Relaxed structures from a DFT study of an adlayer of CH3C on Mo/Si-terminated tetragonal MoSi2(110)

They can include metastable forms and reference structures, such as a clean host or a free molecule. Learned potentials proposed many of the starting structures, and made any amorphous part.

A slab (C14H21Mo28Si56), relaxed in rev-vdW-DF2 with the first 42 atoms held:
119
Lattice="12.0174 0 0 -6.0044 10.4182 0 0 0 25" pbc="T T F"
Si 10.746 0.245 6
Mo 8.155 0.744 6
Si 5.564 1.243 6
Si 3.021 1.733 6
Mo 0.43 2.232 6
Si 9.857 2.732 6
Si 7.314 3.222 6
Mo 4.723 3.721 6
Si 2.132 4.22 6
Si -0.411 4.71 6
Mo -3.002 5.209 6
Si 6.424 5.708 6
Si 3.881 6.198 6
Mo 1.29 6.697 6
Si -1.301 7.197 6
Si -3.844 7.686 6
Mo 5.583 8.186 6
Si 2.992 8.685 6
Si 0.449 9.175 6
Mo -2.142 9.674 6
Si -4.733 10.173 6
Mo 0 0 8.274
Si 9.426 0.499 8.274
Si 6.884 0.989 8.274
Mo 4.293 1.488 8.274
Si 1.702 1.988 8.274
Si -0.841 2.477 8.274
Mo 8.585 2.977 8.274
Si 5.994 3.476 8.274
Si 3.451 3.966 8.274
Mo 0.86 4.465 8.274
Si -1.731 4.964 8.274
Si 7.744 5.454 8.274
Mo 5.153 5.953 8.274
Si 2.562 6.452 8.274
Si 0.019 6.942 8.274
Mo -2.572 7.441 8.274
Si 6.854 7.941 8.274
Si 4.312 8.431 8.274
Mo 1.721 8.93 8.274
Si -0.871 9.429 8.274
Si -3.413 9.919 8.274
Mo 8.155 0.746 10.53
Mo 0.43 2.235 10.53
Mo 4.723 3.723 10.53
Mo -3.002 5.211 10.53
Mo 1.291 6.699 10.53
Mo 5.583 8.188 10.53
Mo -2.142 9.676 10.53
Si 10.75 0.245 10.552
Si 5.56 1.246 10.552
Si 3.025 1.733 10.553
Si 9.853 2.734 10.553
Si 7.318 3.222 10.552
Si 2.128 4.223 10.552
Si -0.407 4.71 10.552
Si 6.42 5.711 10.552
Si 3.886 6.198 10.553
Si -1.304 7.199 10.552
Si -3.839 7.687 10.552
Si 2.988 8.688 10.552
Si 0.453 9.175 10.552
Si -4.737 10.176 10.552
Mo 4.292 1.483 12.699
Mo 8.584 2.972 12.699
Mo 0.859 4.46 12.699
Mo 5.152 5.948 12.699
Mo -2.573 7.437 12.699
Mo 1.72 8.925 12.699
Mo 6.012 10.413 12.699
Si 9.475 0.482 12.841
Si 6.832 0.989 12.841
Si 1.75 1.97 12.841
Si -0.893 2.477 12.841
Si 6.042 3.458 12.841
Si 3.399 3.966 12.841
Si -1.683 4.947 12.841
Si 7.693 5.454 12.841
Si 2.61 6.435 12.841
Si -0.033 6.942 12.841
Si 6.903 7.923 12.841
Si 4.26 8.43 12.841
Si -0.822 9.412 12.841
Si -3.465 9.919 12.841
C 8.162 0.782 14.114
C 0.437 2.271 14.114
C 4.729 3.759 14.114
C -2.995 5.247 14.114
C 1.298 6.736 14.114
C 5.59 8.224 14.114
C -2.135 9.712 14.114
C 8.171 0.828 15.621
C 0.446 2.317 15.621
C 4.739 3.804 15.621
C -2.986 5.293 15.621
C 1.307 6.782 15.621
C 5.599 8.27 15.621
C -2.126 9.758 15.621
H 3.093 0.011 16.011
H 9.137 1.194 16.011
H 7.381 1.494 16.011
H 1.425 2.644 16.012
H -0.317 3.014 16.01
H 5.73 4.091 16.013
H 4.004 4.531 16.009
H -2.022 5.665 16.01
H 8.238 5.954 16.012
H 2.28 7.128 16.011
H 0.531 7.463 16.011
H 6.57 8.622 16.011
H 4.819 8.947 16.011
H -1.158 10.117 16.011
H 0.234 1.327 16.061
H 4.487 2.824 16.061
H 8.867 4.295 16.061
H 1.117 5.788 16.061
H 5.415 7.275 16.061
H -2.304 8.762 16.061
H 1.996 10.249 16.061

A slab (C16H24Mo28Si56), relaxed in rev-vdW-DF2 with the first 42 atoms held:
124
Lattice="12.0174 0 0 -6.0044 10.4182 0 0 0 25" pbc="T T F"
Si 10.746 0.245 6
Mo 8.155 0.744 6
Si 5.564 1.243 6
Si 3.021 1.733 6
Mo 0.43 2.232 6
Si 9.857 2.732 6
Si 7.314 3.222 6
Mo 4.723 3.721 6
Si 2.132 4.22 6
Si -0.411 4.71 6
Mo -3.002 5.209 6
Si 6.424 5.708 6
Si 3.881 6.198 6
Mo 1.29 6.697 6
Si -1.301 7.197 6
Si -3.844 7.686 6
Mo 5.583 8.186 6
Si 2.992 8.685 6
Si 0.449 9.175 6
Mo -2.142 9.674 6
Si -4.733 10.173 6
Mo 0 0 8.274
Si 9.426 0.499 8.274
Si 6.884 0.989 8.274
Mo 4.293 1.488 8.274
Si 1.702 1.988 8.274
Si -0.841 2.477 8.274
Mo 8.585 2.977 8.274
Si 5.994 3.476 8.274
Si 3.451 3.966 8.274
Mo 0.86 4.465 8.274
Si -1.731 4.964 8.274
Si 7.744 5.454 8.274
Mo 5.153 5.953 8.274
Si 2.562 6.452 8.274
Si 0.019 6.942 8.274
Mo -2.572 7.441 8.274
Si 6.854 7.941 8.274
Si 4.312 8.431 8.274
Mo 1.721 8.93 8.274
Si -0.871 9.429 8.274
Si -3.413 9.919 8.274
Si 3.024 1.737 10.54
Mo 0.423 2.224 10.544
Si 9.89 2.749 10.494
Si 7.297 3.241 10.482
Mo 4.724 3.707 10.546
Si -0.392 4.719 10.55
Si 6.41 5.711 10.526
Si 3.87 6.182 10.525
Mo 1.29 6.712 10.525
Si -1.312 7.201 10.537
Mo 5.583 8.186 10.521
Mo -2.14 9.68 10.518
Si 10.757 0.228 10.574
Mo 8.172 0.792 10.582
Si 5.563 1.23 10.566
Si 2.121 4.224 10.551
Mo 9.012 5.179 10.558
Si -3.86 7.694 10.576
Si 3.001 8.683 10.591
Si 0.44 9.176 10.593
Si -4.717 10.165 10.594
Mo 0.025 0.063 12.714
Mo 4.337 1.526 12.697
Mo 0.855 4.464 12.697
Mo 5.131 5.894 12.665
Mo -2.623 7.416 12.689
Mo 1.703 8.851 12.712
Si 9.548 0.617 12.775
Si 6.879 1.132 12.762
Si -0.837 2.526 12.847
Si 6.039 3.507 12.847
Si -1.639 5.026 12.84
Si 7.643 5.49 12.827
Si 2.603 6.4 12.848
Si -0.056 6.941 12.848
Si 6.743 7.782 12.831
Si 4.26 8.219 12.801
Si -0.921 9.247 12.812
Si -3.35 10.098 12.82
Si 1.792 1.989 12.858
Mo 8.6 2.956 12.946
Si 3.369 3.945 12.862
C -4.327 8.95 13.887
C 3.894 9.643 13.918
C 0.015 10.41 13.911
C 0.475 2.282 14.131
C 4.715 3.752 14.122
C 8.996 5.215 14.072
C 1.289 6.748 14.114
C 8.586 2.357 14.681
C -4.292 8.923 15.409
C 3.99 9.521 15.429
C -0.113 10.416 15.425
C 0.513 2.393 15.633
C 4.713 3.803 15.629
C -3 5.331 15.574
C 1.287 6.734 15.622
H 4.507 8.587 15.709
H -1.035 9.9 15.742
H 5.848 1.02 15.833
H 7.147 8.075 15.813
H -3.26 8.833 15.786
H -4.713 9.848 15.839
H -2.746 6.361 15.871
H 2.998 9.492 15.909
H 0.729 9.893 15.911
H 4.553 10.354 15.881
H 1.53 2.616 16.002
H -0.149 3.199 15.997
H 5.731 3.927 16.038
H 4.107 4.648 15.999
H -2.243 4.67 16.031
H 8.038 5.099 16.027
H 1.054 5.731 16.018
H 2.269 7.023 16.035
H 0.532 7.425 16.035
H 0.191 1.46 16.13
C 8.618 2.046 16.105
H 4.288 2.884 16.069
H 8.141 1.079 16.321
H 9.652 2.011 16.487
H 8.067 2.821 16.667

A slab (C16H24Mo28Si56), relaxed in rev-vdW-DF2 with the first 42 atoms held:
124
Lattice="12.0174 0 0 -6.0044 10.4182 0 0 0 25" pbc="T T F"
Si 10.746 0.245 6
Mo 8.155 0.744 6
Si 5.564 1.243 6
Si 3.021 1.733 6
Mo 0.43 2.232 6
Si 9.857 2.732 6
Si 7.314 3.222 6
Mo 4.723 3.721 6
Si 2.132 4.22 6
Si -0.411 4.71 6
Mo -3.002 5.209 6
Si 6.424 5.708 6
Si 3.881 6.198 6
Mo 1.29 6.697 6
Si -1.301 7.197 6
Si -3.844 7.686 6
Mo 5.583 8.186 6
Si 2.992 8.685 6
Si 0.449 9.175 6
Mo -2.142 9.674 6
Si -4.733 10.173 6
Mo 0 0 8.274
Si 9.426 0.499 8.274
Si 6.884 0.989 8.274
Mo 4.293 1.488 8.274
Si 1.702 1.988 8.274
Si -0.841 2.477 8.274
Mo 8.585 2.977 8.274
Si 5.994 3.476 8.274
Si 3.451 3.966 8.274
Mo 0.86 4.465 8.274
Si -1.731 4.964 8.274
Si 7.744 5.454 8.274
Mo 5.153 5.953 8.274
Si 2.562 6.452 8.274
Si 0.019 6.942 8.274
Mo -2.572 7.441 8.274
Si 6.854 7.941 8.274
Si 4.312 8.431 8.274
Mo 1.721 8.93 8.274
Si -0.871 9.429 8.274
Si -3.413 9.919 8.274
Si 3.024 1.737 10.54
Mo 0.423 2.224 10.544
Si 9.89 2.749 10.493
Si 7.297 3.241 10.482
Mo 4.723 3.707 10.546
Si -0.392 4.719 10.55
Si 6.41 5.711 10.526
Si 3.87 6.183 10.525
Mo 1.29 6.712 10.525
Si -1.312 7.201 10.537
Mo 5.583 8.187 10.521
Mo -2.14 9.68 10.518
Si 10.758 0.228 10.574
Mo 8.172 0.792 10.582
Si 5.563 1.23 10.566
Si 2.121 4.225 10.551
Mo 9.012 5.179 10.558
Si -3.86 7.694 10.576
Si 3.001 8.683 10.591
Si 0.44 9.176 10.593
Si -4.717 10.165 10.594
Mo 0.025 0.064 12.714
Mo 4.337 1.526 12.697
Mo 0.856 4.464 12.697
Mo 5.13 5.894 12.665
Mo -2.623 7.416 12.689
Mo 1.703 8.851 12.712
Si 9.548 0.617 12.773
Si 6.878 1.131 12.763
Si -0.837 2.526 12.847
Si 6.038 3.507 12.847
Si -1.639 5.026 12.84
Si 7.643 5.49 12.828
Si 2.603 6.4 12.848
Si -0.056 6.941 12.848
Si 6.743 7.782 12.831
Si 4.26 8.219 12.803
Si -0.921 9.247 12.811
Si -3.351 10.098 12.82
Si 1.792 1.989 12.859
Mo 8.599 2.956 12.945
Si 3.369 3.945 12.861
C -4.327 8.949 13.887
C 3.896 9.645 13.918
C 0.015 10.409 13.912
C 0.475 2.282 14.131
C 4.715 3.755 14.122
C 8.996 5.214 14.072
C 1.289 6.748 14.114
C 8.567 2.36 14.68
C -4.291 8.921 15.409
C 3.994 9.531 15.429
C -0.115 10.409 15.425
C 0.51 2.393 15.634
C 4.711 3.812 15.629
C -2.997 5.328 15.575
C 1.288 6.733 15.622
H 4.539 8.615 15.712
H -1.033 9.885 15.739
H 5.839 1.012 15.837
H 7.16 8.064 15.812
H -3.257 8.843 15.786
H -4.724 9.838 15.841
H -2.738 6.357 15.873
H 3.002 9.472 15.908
H 0.731 9.892 15.91
H 4.53 10.383 15.878
H 1.526 2.616 16.004
H -0.153 3.198 15.996
H 5.72 3.996 16.036
H 4.058 4.623 15.996
H -2.243 4.663 16.03
H 8.04 5.1 16.029
H 1.049 5.732 16.018
H 2.273 7.015 16.034
H 0.539 7.43 16.036
H 0.187 1.46 16.13
C 8.58 2.051 16.105
H 4.34 2.873 16.074
H 8.169 1.051 16.307
H 9.604 2.088 16.514
H 7.96 2.782 16.654

A slab (C16H24Mo28Si56), relaxed in rev-vdW-DF2 with the first 42 atoms held:
124
Lattice="12.0174 0 0 -6.0044 10.4182 0 0 0 25" pbc="T T F"
Si 10.746 0.245 6
Mo 8.155 0.744 6
Si 5.564 1.243 6
Si 3.021 1.733 6
Mo 0.43 2.232 6
Si 9.857 2.732 6
Si 7.314 3.222 6
Mo 4.723 3.721 6
Si 2.132 4.22 6
Si -0.411 4.71 6
Mo -3.002 5.209 6
Si 6.424 5.708 6
Si 3.881 6.198 6
Mo 1.29 6.697 6
Si -1.301 7.197 6
Si -3.844 7.686 6
Mo 5.583 8.186 6
Si 2.992 8.685 6
Si 0.449 9.175 6
Mo -2.142 9.674 6
Si -4.733 10.173 6
Mo 0 0 8.274
Si 9.426 0.499 8.274
Si 6.884 0.989 8.274
Mo 4.293 1.488 8.274
Si 1.702 1.988 8.274
Si -0.841 2.477 8.274
Mo 8.585 2.977 8.274
Si 5.994 3.476 8.274
Si 3.451 3.966 8.274
Mo 0.86 4.465 8.274
Si -1.731 4.964 8.274
Si 7.744 5.454 8.274
Mo 5.153 5.953 8.274
Si 2.562 6.452 8.274
Si 0.019 6.942 8.274
Mo -2.572 7.441 8.274
Si 6.854 7.941 8.274
Si 4.312 8.431 8.274
Mo 1.721 8.93 8.274
Si -0.871 9.429 8.274
Si -3.413 9.919 8.274
Mo 8.157 0.75 10.518
Si 7.317 3.225 10.54
Mo 4.716 3.713 10.544
Si 2.165 4.238 10.494
Si -0.428 4.73 10.482
Mo 9.016 5.195 10.546
Si 3.901 6.207 10.55
Si -1.315 7.199 10.526
Si -3.855 7.671 10.525
Mo 5.583 8.2 10.525
Si 2.98 8.69 10.537
Mo -2.142 9.675 10.521
Si 10.737 0.246 10.593
Si 5.58 1.235 10.594
Si 3.032 1.717 10.574
Mo 0.447 2.28 10.582
Si 9.856 2.718 10.566
Si 6.413 5.713 10.551
Mo 1.288 6.668 10.557
Si 0.432 9.182 10.576
Si -4.724 10.172 10.591
Mo 4.317 1.552 12.714
Mo 8.63 3.014 12.697
Mo 5.148 5.953 12.697
Mo -2.594 7.383 12.665
Mo 1.669 8.905 12.689
Mo 5.996 10.34 12.712
Si 9.376 0.317 12.811
Si 6.947 1.168 12.82
Si 1.823 2.106 12.775
Si -0.846 2.62 12.763
Si 3.456 4.014 12.847
Si -1.686 4.995 12.846
Si 2.653 6.514 12.84
Si -0.082 6.979 12.826
Si 6.896 7.888 12.848
Si 4.237 8.429 12.848
Si -0.982 9.271 12.831
Si -3.464 9.707 12.802
Si 6.085 3.477 12.857
Mo 0.875 4.445 12.947
Si 7.662 5.434 12.862
C 5.969 0.021 13.887
C 2.172 0.714 13.918
C 10.311 1.48 13.911
C 4.768 3.769 14.13
C -3.01 5.239 14.122
C 1.271 6.705 14.071
C 5.582 8.236 14.114
C 0.858 3.849 14.682
C 2.267 0.595 15.429
C 10.18 1.483 15.425
C -0.002 10.414 15.409
C 4.808 3.879 15.633
C -3.011 5.288 15.629
C 1.292 6.824 15.573
C 5.583 8.221 15.622
H 9.262 0.959 15.74
H -3.225 10.077 15.711
H 5.582 0.92 15.838
H 10.128 2.504 15.834
H -0.58 9.566 15.814
H 1.031 10.323 15.788
H 1.274 0.572 15.909
H 11.026 0.966 15.911
H 2.834 1.426 15.879
H 1.546 7.855 15.868
H 5.828 4.086 16.002
H 4.158 4.694 15.998
H -1.988 5.373 16.039
H 2.049 6.165 16.033
H 8.433 6.155 16
H 0.312 6.594 16.027
H 5.357 7.217 16.018
H 6.563 8.517 16.034
H 4.824 8.908 16.037
H 4.472 2.951 16.129
C 0.886 3.541 16.107
H 8.548 4.385 16.068
H 0.398 2.58 16.325
H 1.92 3.495 16.491
H 0.343 4.323 16.668

A slab (C16H24Mo28Si56), relaxed in rev-vdW-DF2 with the first 42 atoms held:
124
Lattice="12.0174 0 0 -6.0044 10.4182 0 0 0 25" pbc="T T F"
Si 10.746 0.245 6
Mo 8.155 0.744 6
Si 5.564 1.243 6
Si 3.021 1.733 6
Mo 0.43 2.232 6
Si 9.857 2.732 6
Si 7.314 3.222 6
Mo 4.723 3.721 6
Si 2.132 4.22 6
Si -0.411 4.71 6
Mo -3.002 5.209 6
Si 6.424 5.708 6
Si 3.881 6.198 6
Mo 1.29 6.697 6
Si -1.301 7.197 6
Si -3.844 7.686 6
Mo 5.583 8.186 6
Si 2.992 8.685 6
Si 0.449 9.175 6
Mo -2.142 9.674 6
Si -4.733 10.173 6
Mo 0 0 8.274
Si 9.426 0.499 8.274
Si 6.884 0.989 8.274
Mo 4.293 1.488 8.274
Si 1.702 1.988 8.274
Si -0.841 2.477 8.274
Mo 8.585 2.977 8.274
Si 5.994 3.476 8.274
Si 3.451 3.966 8.274
Mo 0.86 4.465 8.274
Si -1.731 4.964 8.274
Si 7.744 5.454 8.274
Mo 5.153 5.953 8.274
Si 2.562 6.452 8.274
Si 0.019 6.942 8.274
Mo -2.572 7.441 8.274
Si 6.854 7.941 8.274
Si 4.312 8.431 8.274
Mo 1.721 8.93 8.274
Si -0.871 9.429 8.274
Si -3.413 9.919 8.274
Mo 8.159 0.756 10.548
Si 3.031 1.733 10.534
Mo 0.432 2.215 10.534
Si 9.861 2.732 10.544
Si 7.311 3.221 10.499
Si 6.427 5.709 10.499
Si 3.877 6.198 10.544
Mo 1.289 6.715 10.534
Si -1.311 7.197 10.534
Mo 5.579 8.173 10.548
Mo -2.142 9.674 10.521
Si 10.754 0.249 10.562
Si 5.573 1.239 10.565
Mo 4.722 3.723 10.56
Si 2.119 4.228 10.551
Si -0.398 4.702 10.551
Mo -3.001 5.207 10.56
Si -3.853 7.691 10.565
Si 2.984 8.681 10.562
Si 0.446 9.186 10.58
Si -4.73 10.162 10.58
Mo 0.034 0.047 12.735
Mo 4.362 1.521 12.703
Mo 8.606 3.003 12.747
Mo 0.86 4.465 12.706
Mo 5.132 5.927 12.747
Mo -2.642 7.408 12.703
Mo 1.687 8.883 12.735
Si 6.979 1.115 12.815
Si 1.803 2.025 12.824
Si -0.847 2.49 12.822
Si 6.045 3.52 12.822
Si 7.693 5.41 12.822
Si 2.568 6.44 12.822
Si -0.083 6.905 12.824
Si 6.759 7.814 12.815
Si -0.96 9.258 12.781
Si -3.324 10.09 12.781
Si 9.495 0.445 12.858
Si 3.376 3.948 12.882
Si -1.656 4.982 12.882
Si 4.243 8.485 12.859
C -4.275 8.943 13.887
C -0.009 10.404 13.887
C 0.468 2.209 14.103
C 4.727 3.705 14.126
C -3.006 5.225 14.126
C 1.252 6.72 14.103
C 8.739 1.587 14.193
C 4.998 7.342 14.194
C -4.189 9.056 15.4
C -0.094 10.29 15.399
C 0.537 2.229 15.61
C 4.761 3.727 15.633
C 8.977 5.204 15.633
C 1.184 6.699 15.61
C 8.793 1.429 15.676
C 4.944 7.5 15.676
H -3.304 9.64 15.699
H -0.978 9.703 15.699
H -5.07 9.56 15.831
H 0.788 9.789 15.83
H 5.831 0.863 15.876
H -4.113 8.064 15.876
H 8.719 0.383 16.017
H 9.768 1.812 16.026
H 1.578 2.181 15.974
H 0.088 3.151 16.021
H 5.795 3.753 16.024
H 9.496 4.319 16.037
H 4.236 4.609 16.037
H 7.944 5.185 16.024
H 1.634 5.779 16.021
H 0.143 6.746 15.974
H 3.966 7.123 16.026
H 5.024 8.546 16.018
H -0.004 1.379 16.062
H 4.269 2.838 16.063
H -2.542 6.09 16.062
H 1.722 7.551 16.062
H 8.017 2.026 16.185
H 5.716 6.899 16.186

A slab (C18H27Mo28Si56), relaxed in rev-vdW-DF2 with the first 42 atoms held:
129
Lattice="12.0174 0 0 -6.0044 10.4182 0 0 0 25" pbc="T T F"
Si 10.746 0.245 6
Mo 8.155 0.744 6
Si 5.564 1.243 6
Si 3.021 1.733 6
Mo 0.43 2.232 6
Si 9.857 2.732 6
Si 7.314 3.222 6
Mo 4.723 3.721 6
Si 2.132 4.22 6
Si -0.411 4.71 6
Mo -3.002 5.209 6
Si 6.424 5.708 6
Si 3.881 6.198 6
Mo 1.29 6.697 6
Si -1.301 7.197 6
Si -3.844 7.686 6
Mo 5.583 8.186 6
Si 2.992 8.685 6
Si 0.449 9.175 6
Mo -2.142 9.674 6
Si -4.733 10.173 6
Mo 0 0 8.274
Si 9.426 0.499 8.274
Si 6.884 0.989 8.274
Mo 4.293 1.488 8.274
Si 1.702 1.988 8.274
Si -0.841 2.477 8.274
Mo 8.585 2.977 8.274
Si 5.994 3.476 8.274
Si 3.451 3.966 8.274
Mo 0.86 4.465 8.274
Si -1.731 4.964 8.274
Si 7.744 5.454 8.274
Mo 5.153 5.953 8.274
Si 2.562 6.452 8.274
Si 0.019 6.942 8.274
Mo -2.572 7.441 8.274
Si 6.854 7.941 8.274
Si 4.312 8.431 8.274
Mo 1.721 8.93 8.274
Si -0.871 9.429 8.274
Si -3.413 9.919 8.274
Mo 8.158 0.74 10.522
Si 2.161 4.218 10.46
Si -0.438 4.705 10.468
Si 6.412 5.738 10.54
Mo 1.274 6.659 10.525
Si -3.827 7.697 10.511
Mo 5.583 8.206 10.547
Si 0.43 9.166 10.549
Mo -2.139 9.691 10.518
Si 10.747 0.258 10.586
Si 5.579 1.253 10.565
Si 3.035 1.721 10.566
Mo 0.445 2.277 10.562
Si 9.833 2.711 10.57
Si 7.301 3.226 10.592
Mo 4.726 3.739 10.603
Mo 9.007 5.207 10.556
Si 3.907 6.233 10.581
Si -1.303 7.213 10.554
Si 3.007 8.693 10.561
Si -4.717 10.178 10.585
Mo 4.298 1.471 12.704
Si 1.759 2.071 12.746
Mo 8.576 3.05 12.722
Si 2.451 6.245 12.672
Mo -2.538 7.37 12.677
Mo 1.702 8.923 12.664
Mo 6.033 10.371 12.712
Si 9.387 0.313 12.803
Si 6.904 0.812 12.764
Si -0.898 2.589 12.75
Si 7.706 5.485 12.822
Mo 5.107 6.07 12.82
Si -0.051 6.761 12.754
Si 6.997 7.933 12.78
Si -3.398 9.714 12.828
Si 3.431 3.924 12.931
Mo 0.831 4.405 12.949
Si -1.72 4.927 12.876
Si -0.855 9.548 12.855
Si 5.963 3.658 12.97
Si 4.362 8.524 12.999
C 2.158 0.725 13.91
C 10.284 1.47 13.927
C 6.688 2.221 13.913
C 3.11 7.411 13.857
C -0.433 8.114 13.931
C -3.018 5.249 14.147
C 5.851 8.284 14.148
C 4.641 4.513 14.231
C 0.714 4.253 14.772
C 2.333 0.805 15.414
C 10.296 1.431 15.442
C 6.671 1.99 15.413
C 2.947 7.388 15.36
C -0.483 8.08 15.447
C 6.106 8.333 15.633
H 7.412 1.217 15.677
H 2.831 1.743 15.719
C 4.555 4.417 15.723
C 8.932 5.32 15.651
H 2.134 6.705 15.654
H 2.686 8.395 15.735
H 9.773 0.537 15.825
H -0.694 1.402 15.838
H 5.695 1.625 15.776
H -0.277 7.071 15.839
H -1.478 8.379 15.816
H -3.062 10.386 15.794
H 1.362 0.767 15.938
H 9.802 2.313 15.885
H 3.86 7.078 15.883
H -4.876 8.65 15.851
H 0.257 8.767 15.893
H 6.916 2.904 15.977
H 8.075 5.927 15.993
H 4.492 3.38 16.093
H 8.82 4.32 16.107
H 3.644 4.928 16.078
H -2.177 5.77 16.085
H 5.973 7.346 16.108
C 0.575 4.115 16.222
H 5.416 4.896 16.225
H 5.428 9.032 16.153
H -0.475 3.924 16.503
H 1.188 3.279 16.601
H 0.902 5.034 16.74

A slab (C18H27Mo28Si56), relaxed in rev-vdW-DF2 with the first 42 atoms held:
129
Lattice="12.0174 0 0 -6.0044 10.4182 0 0 0 25" pbc="T T F"
Si 10.746 0.245 6
Mo 8.155 0.744 6
Si 5.564 1.243 6
Si 3.021 1.733 6
Mo 0.43 2.232 6
Si 9.857 2.732 6
Si 7.314 3.222 6
Mo 4.723 3.721 6
Si 2.132 4.22 6
Si -0.411 4.71 6
Mo -3.002 5.209 6
Si 6.424 5.708 6
Si 3.881 6.198 6
Mo 1.29 6.697 6
Si -1.301 7.197 6
Si -3.844 7.686 6
Mo 5.583 8.186 6
Si 2.992 8.685 6
Si 0.449 9.175 6
Mo -2.142 9.674 6
Si -4.733 10.173 6
Mo 0 0 8.274
Si 9.426 0.499 8.274
Si 6.884 0.989 8.274
Mo 4.293 1.488 8.274
Si 1.702 1.988 8.274
Si -0.841 2.477 8.274
Mo 8.585 2.977 8.274
Si 5.994 3.476 8.274
Si 3.451 3.966 8.274
Mo 0.86 4.465 8.274
Si -1.731 4.964 8.274
Si 7.744 5.454 8.274
Mo 5.153 5.953 8.274
Si 2.562 6.452 8.274
Si 0.019 6.942 8.274
Mo -2.572 7.441 8.274
Si 6.854 7.941 8.274
Si 4.312 8.431 8.274
Mo 1.721 8.93 8.274
Si -0.871 9.429 8.274
Si -3.413 9.919 8.274
Mo 8.161 0.753 10.54
Mo 0.415 2.234 10.546
Mo 4.723 3.707 10.544
Si 2.124 4.227 10.503
Si -0.408 4.7 10.536
Mo -2.993 5.239 10.54
Mo 1.291 6.701 10.537
Si -1.274 7.224 10.453
Si -3.873 7.705 10.458
Mo 5.588 8.164 10.547
Si 2.995 8.664 10.531
Si 10.737 0.24 10.577
Si 5.564 1.249 10.594
Si 3.003 1.739 10.587
Si 9.879 2.72 10.602
Si 7.323 3.22 10.626
Si 6.4 5.677 10.582
Si 3.903 6.173 10.558
Si 0.461 9.202 10.554
Mo -2.153 9.656 10.556
Si -4.75 10.197 10.563
Mo 4.28 1.565 12.725
Si 3.309 3.994 12.746
Mo 0.833 4.561 12.666
Si -1.659 5.253 12.677
Si 7.825 5.667 12.689
Mo 1.683 8.859 12.673
Si -3.523 9.843 12.733
Mo 5.971 10.321 12.707
Si 9.367 0.205 12.758
Si 6.919 1.197 12.803
Si 1.694 2.193 12.842
Mo 8.71 2.951 12.77
Mo 5.219 5.886 12.789
Si 2.625 6.452 12.841
Si 0.001 7 12.847
Si -0.86 9.349 12.757
Si -0.82 2.503 12.895
Mo -2.576 7.537 12.91
Si 6.851 7.956 12.865
Si 4.231 8.36 12.887
Si 5.951 3.435 13.055
C 6.042 0.015 13.923
C 2.169 0.777 13.925
C 10.317 1.224 13.909
C -1.294 4.009 13.905
C 7.196 4.528 13.922
C 4.438 3.734 14.142
C 1.313 6.744 14.129
C 5.561 8.154 14.171
C -2.586 7.704 14.739
C 6.133 0.007 15.437
C 2.144 0.733 15.441
C 10.2 1.097 15.417
C -1.166 4.214 15.401
C 7.298 4.718 15.42
C 4.155 3.737 15.624
H -0.948 5.27 15.63
C 1.386 6.778 15.635
H 9.816 0.099 15.691
H 8.152 5.363 15.679
C 5.518 8.151 15.678
H 7.079 0.463 15.776
H 9.508 1.838 15.847
H 3.129 3.39 15.837
H -0.345 3.613 15.825
H 6.392 5.18 15.842
H 0.097 9.403 15.846
H -4.326 10.226 15.816
H 5.312 0.578 15.904
H 3.157 0.787 15.872
H 11.172 1.231 15.92
H 1.575 1.583 15.856
H 7.43 3.75 15.937
H -2.086 3.944 15.941
H 2.192 7.448 15.982
H 4.241 4.75 16.054
H 1.591 5.778 16.052
H 0.448 7.136 16.094
H 6.119 7.331 16.104
H 4.488 8.03 16.057
H 5.905 9.09 16.107
H 4.851 3.092 16.187
C -2.599 7.879 16.191
H -2.1 8.818 16.483
H -3.634 7.911 16.574
H -2.079 7.045 16.694
